Relaxed structures from a DFT study of Al(N(CH3)2)(Me-amd) adsorbed on Al-terminated θ-CuAl2(001)

They can include metastable forms and reference structures, such as a clean host or a free molecule. Learned potentials proposed many of the starting structures, and made any amorphous part.

A slab (Al81C6Cu30H15N3), relaxed in rev-vdW-DF2 with the first 60 atoms held:
135
Lattice="13.5152 0 0 0 13.5152 0 0 0 25" pbc="T T F"
Al 2.275 0.068 6
Al 5.474 0.428 6
Al 13.447 2.275 6
Al 3.131 2.635 6
Al 7.681 2.771 6
Al 10.88 3.131 6
Al 5.338 4.978 6
Al 8.537 5.338 6
Al 13.087 5.474 6
Al 2.771 5.834 6
Al 10.744 7.681 6
Al 0.428 8.041 6
Al 4.978 8.177 6
Al 8.177 8.537 6
Al 2.635 10.384 6
Al 5.834 10.744 6
Al 10.384 10.88 6
Al 0.068 11.24 6
Al 8.041 13.087 6
Al 11.24 13.447 6
Cu 0 0 7.218
Cu 9.461 1.352 7.218
Cu 5.406 2.703 7.218
Cu 1.352 4.055 7.218
Cu 10.812 5.406 7.218
Cu 6.758 6.758 7.218
Cu 2.703 8.109 7.218
Cu 12.164 9.461 7.218
Cu 8.109 10.812 7.218
Cu 4.055 12.164 7.218
Al 3.987 0.924 8.435
Al 7.186 1.284 8.435
Al 11.736 1.419 8.435
Al 1.419 1.779 8.435
Al 9.393 3.627 8.435
Al 12.591 3.987 8.435
Al 3.627 4.122 8.435
Al 6.826 4.482 8.435
Al 1.284 6.33 8.435
Al 4.482 6.69 8.435
Al 9.033 6.826 8.435
Al 12.232 7.186 8.435
Al 6.69 9.033 8.435
Al 9.889 9.393 8.435
Al 0.924 9.529 8.435
Al 4.122 9.889 8.435
Al 12.096 11.736 8.435
Al 1.779 12.096 8.435
Al 6.33 12.232 8.435
Al 9.529 12.591 8.435
Cu 0 0 9.653
Cu 9.461 1.352 9.653
Cu 5.406 2.703 9.653
Cu 1.352 4.055 9.653
Cu 10.812 5.406 9.653
Cu 6.758 6.758 9.653
Cu 2.703 8.109 9.653
Cu 12.164 9.461 9.653
Cu 8.109 10.812 9.653
Cu 4.055 12.164 9.653
Al 8.505 5.284 10.746
Al 2.28 0.088 10.814
Al 5.49 0.432 10.803
Al 13.455 2.261 10.813
Al 3.135 2.62 10.812
Al 7.679 2.764 10.819
Al 10.934 3.097 10.78
Al 5.329 5.004 10.832
Al 13.133 5.492 10.804
Al 2.797 5.829 10.781
Al 10.721 7.691 10.845
Al 0.44 8.03 10.826
Al 2.63 10.38 10.82
Al 5.817 10.706 10.765
Al 10.405 10.886 10.808
Al 0.085 11.219 10.816
Al 8.025 13.109 10.805
Al 11.243 13.42 10.813
Al 4.981 8.16 10.875
Al 8.184 8.543 10.885
Cu 9.468 1.345 12.119
Cu 5.419 2.718 12.126
Cu 1.373 4.031 12.099
Cu 10.922 5.349 12.085
Cu 8.151 10.884 12.062
Cu 4.04 12.19 12.1
Cu 0.006 13.499 12.123
Cu 6.75 6.837 12.205
Cu 2.741 8.104 12.158
Cu 12.138 9.428 12.154
Al 9.408 3.615 13.026
Al 3.652 4.234 13.006
Al 9.139 6.589 13.005
Al 4.21 9.911 13.043
Al 6.322 12.279 13.044
Al 3.963 0.947 13.094
Al 7.174 1.237 13.104
Al 11.754 1.439 13.092
Al 1.469 1.752 13.095
Al 12.646 3.901 13.093
Al 6.907 4.445 13.086
Al 1.381 6.278 13.145
Al 12.402 7.121 13.061
Al 9.829 9.37 13.088
Al 0.93 9.559 13.099
Al 12.075 11.722 13.101
Al 1.768 12.036 13.082
Al 9.601 12.59 13.089
Al 6.731 9.3 13.151
Al 4.438 6.707 13.369
Al 6.93 7.067 14.651
N 8.874 6.999 14.885
C 8.988 8.531 14.897
N 7.525 8.919 14.958
N 5.169 6.767 15.383
H 5.483 4.66 15.554
H 4.562 8.786 15.661
H 7.742 10.89 15.743
H 9.355 5.159 15.755
H 10.71 6.31 15.75
H 6.104 10.226 15.796
C 9.619 6.218 15.89
C 7.164 9.967 15.927
H 10.855 8.681 15.963
H 9.877 10.148 16.032
C 4.981 5.479 16.092
C 9.822 9.05 16.058
H 3.908 5.23 16.167
C 4.513 7.822 16.186
H 3.447 7.571 16.331
H 9.365 6.511 16.92
H 9.438 8.75 17.049
H 7.319 9.653 16.972
H 5.402 5.539 17.113
H 4.982 7.924 17.181

A slab (Al81C6Cu30H15N3), relaxed in rev-vdW-DF2 with the first 60 atoms held:
135
Lattice="13.5152 0 0 0 13.5152 0 0 0 25" pbc="T T F"
Al 2.275 0.068 6
Al 5.474 0.428 6
Al 13.447 2.275 6
Al 3.131 2.635 6
Al 7.681 2.771 6
Al 10.88 3.131 6
Al 5.338 4.978 6
Al 8.537 5.338 6
Al 13.087 5.474 6
Al 2.771 5.834 6
Al 10.744 7.681 6
Al 0.428 8.041 6
Al 4.978 8.177 6
Al 8.177 8.537 6
Al 2.635 10.384 6
Al 5.834 10.744 6
Al 10.384 10.88 6
Al 0.068 11.24 6
Al 8.041 13.087 6
Al 11.24 13.447 6
Cu 0 0 7.218
Cu 9.461 1.352 7.218
Cu 5.406 2.703 7.218
Cu 1.352 4.055 7.218
Cu 10.812 5.406 7.218
Cu 6.758 6.758 7.218
Cu 2.703 8.109 7.218
Cu 12.164 9.461 7.218
Cu 8.109 10.812 7.218
Cu 4.055 12.164 7.218
Al 3.987 0.924 8.435
Al 7.186 1.284 8.435
Al 11.736 1.419 8.435
Al 1.419 1.779 8.435
Al 9.393 3.627 8.435
Al 12.591 3.987 8.435
Al 3.627 4.122 8.435
Al 6.826 4.482 8.435
Al 1.284 6.33 8.435
Al 4.482 6.69 8.435
Al 9.033 6.826 8.435
Al 12.232 7.186 8.435
Al 6.69 9.033 8.435
Al 9.889 9.393 8.435
Al 0.924 9.529 8.435
Al 4.122 9.889 8.435
Al 12.096 11.736 8.435
Al 1.779 12.096 8.435
Al 6.33 12.232 8.435
Al 9.529 12.591 8.435
Cu 0 0 9.653
Cu 9.461 1.352 9.653
Cu 5.406 2.703 9.653
Cu 1.352 4.055 9.653
Cu 10.812 5.406 9.653
Cu 6.758 6.758 9.653
Cu 2.703 8.109 9.653
Cu 12.164 9.461 9.653
Cu 8.109 10.812 9.653
Cu 4.055 12.164 9.653
Al 5.277 5.008 10.727
Al 2.268 0.072 10.809
Al 5.477 0.396 10.798
Al 13.409 2.293 10.814
Al 3.1 2.607 10.812
Al 7.694 2.806 10.834
Al 10.869 3.143 10.813
Al 13.117 5.514 10.798
Al 2.766 5.85 10.789
Al 10.714 7.709 10.786
Al 0.445 8.046 10.825
Al 2.632 10.38 10.843
Al 5.838 10.682 10.763
Al 10.392 10.908 10.804
Al 0.087 11.244 10.812
Al 8.023 13.099 10.811
Al 11.222 13.451 10.825
Al 8.535 5.334 10.912
Al 5.006 8.13 10.872
Al 8.155 8.524 10.851
Cu 13.491 0.025 12.124
Cu 5.324 2.631 12.083
Cu 1.35 4.057 12.119
Cu 10.866 5.452 12.079
Cu 12.169 9.483 12.113
Cu 8.122 10.826 12.097
Cu 4.04 12.122 12.116
Cu 9.417 1.418 12.173
Cu 6.74 6.702 12.196
Cu 2.737 8.141 12.168
Al 3.668 4.329 12.948
Al 7.097 1.141 13.029
Al 6.671 4.354 12.966
Al 4.414 9.837 12.982
Al 3.922 0.865 13.1
Al 11.725 1.498 13.088
Al 1.464 1.769 13.085
Al 12.593 3.981 13.08
Al 1.314 6.332 13.136
Al 12.338 7.202 13.053
Al 9.883 9.365 13.056
Al 0.925 9.596 13.103
Al 12.041 11.767 13.089
Al 1.745 12.084 13.1
Al 6.308 12.163 13.111
Al 9.558 12.61 13.091
Al 9.518 3.724 13.186
Al 9.167 6.849 13.165
Al 4.422 6.841 13.427
Al 7.001 8.995 13.357
Al 6.869 6.5 14.725
N 7.097 4.485 14.86
C 8.622 4.59 14.949
N 8.786 6.091 14.979
H 5.42 3.338 15.425
N 5.074 6.924 15.429
H 6.947 2.475 15.569
C 6.472 3.462 15.716
H 4.283 4.96 15.691
H 5.515 8.998 15.685
H 10.751 6.353 15.786
H 9.665 7.76 15.89
C 9.708 6.664 15.976
H 9.055 2.813 16.113
C 9.2 3.9 16.175
H 10.286 4.069 16.219
C 4.36 5.906 16.237
C 4.925 8.207 16.161
H 3.864 8.517 16.174
H 3.332 6.249 16.448
H 6.519 3.715 16.787
H 9.439 6.387 17.006
H 8.759 4.252 17.126
H 4.872 5.737 17.201
H 5.265 8.091 17.206

A slab (Al81C6Cu30H15N3), relaxed in rev-vdW-DF2 with the first 60 atoms held:
135
Lattice="13.5152 0 0 0 13.5152 0 0 0 25" pbc="T T F"
Al 2.275 0.068 6
Al 5.474 0.428 6
Al 13.447 2.275 6
Al 3.131 2.635 6
Al 7.681 2.771 6
Al 10.88 3.131 6
Al 5.338 4.978 6
Al 8.537 5.338 6
Al 13.087 5.474 6
Al 2.771 5.834 6
Al 10.744 7.681 6
Al 0.428 8.041 6
Al 4.978 8.177 6
Al 8.177 8.537 6
Al 2.635 10.384 6
Al 5.834 10.744 6
Al 10.384 10.88 6
Al 0.068 11.24 6
Al 8.041 13.087 6
Al 11.24 13.447 6
Cu 0 0 7.218
Cu 9.461 1.352 7.218
Cu 5.406 2.703 7.218
Cu 1.352 4.055 7.218
Cu 10.812 5.406 7.218
Cu 6.758 6.758 7.218
Cu 2.703 8.109 7.218
Cu 12.164 9.461 7.218
Cu 8.109 10.812 7.218
Cu 4.055 12.164 7.218
Al 3.987 0.924 8.435
Al 7.186 1.284 8.435
Al 11.736 1.419 8.435
Al 1.419 1.779 8.435
Al 9.393 3.627 8.435
Al 12.591 3.987 8.435
Al 3.627 4.122 8.435
Al 6.826 4.482 8.435
Al 1.284 6.33 8.435
Al 4.482 6.69 8.435
Al 9.033 6.826 8.435
Al 12.232 7.186 8.435
Al 6.69 9.033 8.435
Al 9.889 9.393 8.435
Al 0.924 9.529 8.435
Al 4.122 9.889 8.435
Al 12.096 11.736 8.435
Al 1.779 12.096 8.435
Al 6.33 12.232 8.435
Al 9.529 12.591 8.435
Cu 0 0 9.653
Cu 9.461 1.352 9.653
Cu 5.406 2.703 9.653
Cu 1.352 4.055 9.653
Cu 10.812 5.406 9.653
Cu 6.758 6.758 9.653
Cu 2.703 8.109 9.653
Cu 12.164 9.461 9.653
Cu 8.109 10.812 9.653
Cu 4.055 12.164 9.653
Al 10.705 7.696 10.74
Al 2.283 0.125 10.768
Al 5.511 0.414 10.791
Al 7.688 2.772 10.82
Al 10.929 3.121 10.792
Al 5.333 4.979 10.797
Al 8.515 5.299 10.798
Al 2.796 5.811 10.804
Al 0.396 7.973 10.836
Al 4.967 8.175 10.814
Al 8.183 8.538 10.822
Al 2.623 10.39 10.785
Al 5.829 10.706 10.812
Al 10.393 10.903 10.809
Al 0.089 11.245 10.798
Al 8.045 13.085 10.814
Al 11.232 13.449 10.831
Al 13.486 2.293 10.878
Al 3.119 2.681 10.926
Al 13.079 5.43 10.913
Cu 9.489 1.342 12.116
Cu 5.423 2.665 12.128
Cu 10.766 5.402 12.073
Cu 6.773 6.76 12.105
Cu 2.652 8.08 12.142
Cu 12.198 9.45 12.119
Cu 8.108 10.79 12.13
Cu 4.084 12.135 12.092
Cu 13.468 13.49 12.1
Cu 1.395 4.058 12.256
Al 3.887 0.893 12.965
Al 4.474 6.623 13.017
Al 9.036 6.882 13.047
Al 0.997 9.724 12.984
Al 7.22 1.233 13.099
Al 11.784 1.582 13.064
Al 9.346 3.616 13.074
Al 6.848 4.476 13.111
Al 1.197 6.347 13.09
Al 11.99 7.239 13.115
Al 6.599 9.039 13.082
Al 9.907 9.37 13.088
Al 4.113 9.867 13.096
Al 12.031 11.728 13.085
Al 1.831 12.185 13.122
Al 6.361 12.278 13.072
Al 9.555 12.571 13.106
Al 1.308 1.573 13.27
Al 3.861 4.118 13.331
Al 12.465 4.111 13.33
N 13.266 6.637 14.477
Al 1.534 3.623 14.759
C 12.861 5.25 15.043
H 0.388 8.575 15.113
N 3.397 3.821 15.305
H 10.766 5.81 15.285
H 3.785 1.737 15.498
C 0.127 7.594 15.548
H 3.155 5.911 15.669
N 0.45 4.663 15.782
H 5.171 2.792 15.911
C 11.583 5.366 15.874
C 4.073 2.686 15.973
C 3.686 5.046 16.09
H 4.767 5.269 16.082
H 1.003 7.227 16.104
H 11.251 4.363 16.188
H 12.809 7.761 16.249
H 11.702 5.972 16.788
H 3.786 2.639 17.038
H 3.365 4.915 17.137
C 0.454 4.681 17.24
H 1.338 4.134 17.604
H 13.088 4.177 17.677
H 0.499 5.699 17.671

A slab (Al81C6Cu30H15N3), relaxed in rev-vdW-DF2 with the first 60 atoms held:
135
Lattice="13.5152 0 0 0 13.5152 0 0 0 25" pbc="T T F"
Al 2.275 0.068 6
Al 5.474 0.428 6
Al 13.447 2.275 6
Al 3.131 2.635 6
Al 7.681 2.771 6
Al 10.88 3.131 6
Al 5.338 4.978 6
Al 8.537 5.338 6
Al 13.087 5.474 6
Al 2.771 5.834 6
Al 10.744 7.681 6
Al 0.428 8.041 6
Al 4.978 8.177 6
Al 8.177 8.537 6
Al 2.635 10.384 6
Al 5.834 10.744 6
Al 10.384 10.88 6
Al 0.068 11.24 6
Al 8.041 13.087 6
Al 11.24 13.447 6
Cu 0 0 7.218
Cu 9.461 1.352 7.218
Cu 5.406 2.703 7.218
Cu 1.352 4.055 7.218
Cu 10.812 5.406 7.218
Cu 6.758 6.758 7.218
Cu 2.703 8.109 7.218
Cu 12.164 9.461 7.218
Cu 8.109 10.812 7.218
Cu 4.055 12.164 7.218
Al 3.987 0.924 8.435
Al 7.186 1.284 8.435
Al 11.736 1.419 8.435
Al 1.419 1.779 8.435
Al 9.393 3.627 8.435
Al 12.591 3.987 8.435
Al 3.627 4.122 8.435
Al 6.826 4.482 8.435
Al 1.284 6.33 8.435
Al 4.482 6.69 8.435
Al 9.033 6.826 8.435
Al 12.232 7.186 8.435
Al 6.69 9.033 8.435
Al 9.889 9.393 8.435
Al 0.924 9.529 8.435
Al 4.122 9.889 8.435
Al 12.096 11.736 8.435
Al 1.779 12.096 8.435
Al 6.33 12.232 8.435
Al 9.529 12.591 8.435
Cu 0 0 9.653
Cu 9.461 1.352 9.653
Cu 5.406 2.703 9.653
Cu 1.352 4.055 9.653
Cu 10.812 5.406 9.653
Cu 6.758 6.758 9.653
Cu 2.703 8.109 9.653
Cu 12.164 9.461 9.653
Cu 8.109 10.812 9.653
Cu 4.055 12.164 9.653
Al 2.284 0.085 10.802
Al 5.491 0.425 10.814
Al 13.386 2.279 10.756
Al 3.129 2.618 10.803
Al 10.845 3.127 10.839
Al 5.317 4.987 10.806
Al 8.527 5.285 10.764
Al 13.092 5.471 10.837
Al 2.787 5.831 10.805
Al 10.728 7.671 10.821
Al 0.425 8.008 10.801
Al 4.985 8.201 10.806
Al 8.202 8.521 10.803
Al 2.618 10.386 10.814
Al 5.832 10.738 10.802
Al 10.411 10.907 10.78
Al 0.091 11.228 10.787
Al 7.695 2.726 10.887
Al 8.025 13.123 10.871
Al 11.26 13.477 10.851
Cu 0.003 0.004 12.114
Cu 5.381 2.726 12.115
Cu 1.334 4.053 12.112
Cu 10.852 5.397 12.138
Cu 6.747 6.76 12.101
Cu 2.706 8.119 12.12
Cu 12.163 9.427 12.1
Cu 8.106 10.8 12.115
Cu 4.036 12.158 12.107
Cu 9.53 1.375 12.243
Al 1.482 1.768 13.008
Al 12.544 3.71 12.979
Al 6.953 4.457 12.972
Al 9.681 12.451 13.002
Al 3.961 0.92 13.107
Al 3.605 4.177 13.085
Al 1.278 6.332 13.097
Al 4.468 6.648 13.077
Al 9.02 6.809 13.088
Al 12.315 7.167 13.085
Al 6.667 9.027 13.091
Al 9.871 9.316 13.073
Al 0.922 9.56 13.08
Al 4.186 9.877 13.073
Al 12.158 11.668 13.085
Al 1.763 12.052 13.078
Al 6.312 12.244 13.064
Al 6.967 1.294 13.281
Al 9.483 3.813 13.358
Al 11.79 1.179 13.457
Al 9.089 1.463 14.664
N 9.499 3.26 15.349
N 11.903 0.667 15.41
H 0.217 1.684 15.457
H 11.619 3.229 15.546
H 7.411 3.583 15.66
H 0.384 13.453 15.739
N 9.702 0.148 15.895
C 13.261 0.816 15.946
C 10.734 3.55 16.109
C 8.372 3.81 16.142
C 11.012 0.012 16.158
H 8.464 4.907 16.24
H 7.721 13.083 16.229
H 10.816 4.636 16.295
H 8.879 11.742 16.355
C 8.726 12.811 16.582
H 13.253 1.018 17.028
H 10.724 3.03 17.086
H 10.978 11.608 17.082
H 8.37 3.368 17.155
H 12.519 12.46 17.299
C 11.435 12.594 17.259
H 8.758 12.95 17.675
H 11.081 12.941 18.242
